Relaxed structures from a DFT study of the 180° domain wall on (11-20) in wurtzite InN

They can include metastable forms and reference structures, such as a clean host or a free molecule. Learned potentials proposed many of the starting structures, and made any amorphous part.

The unit cell (InN), relaxed in r2SCAN+rVV10:
{"group": "P6_3mc", "cell": {"a": 3.679, "c": 5.501}, "sites": [["In", "2b", "1/3", "2/3", 0.0516], ["N", "2b", "1/3", "2/3", 0.4484]]}

The unit cell (InN), relaxed in LDA:
{"group": "P6_3mc", "cell": {"a": 3.644, "c": 5.468}, "sites": [["In", "2b", "1/3", "2/3", 0.0523], ["N", "2b", "1/3", "2/3", 0.4477]]}

The unit cell (InN), relaxed in HSE06:
{"group": "P6_3mc", "cell": {"a": 3.68, "c": 5.514}, "sites": [["In", "2b", "1/3", "2/3", 0.0524], ["N", "2b", "1/3", "2/3", 0.4476]]}

The unit cell (InN), relaxed in r2SCAN:
{"group": "P6_3mc", "cell": {"a": 3.689, "c": 5.527}, "sites": [["In", "2b", "1/3", "2/3", 0.0522], ["N", "2b", "1/3", "2/3", 0.4478]]}

The unit cell (InN), relaxed in PBEsol:
{"group": "P6_3mc", "cell": {"a": 3.679, "c": 5.519}, "sites": [["In", "2b", "1/3", "2/3", 0.0524], ["N", "2b", "1/3", "2/3", 0.4476]]}
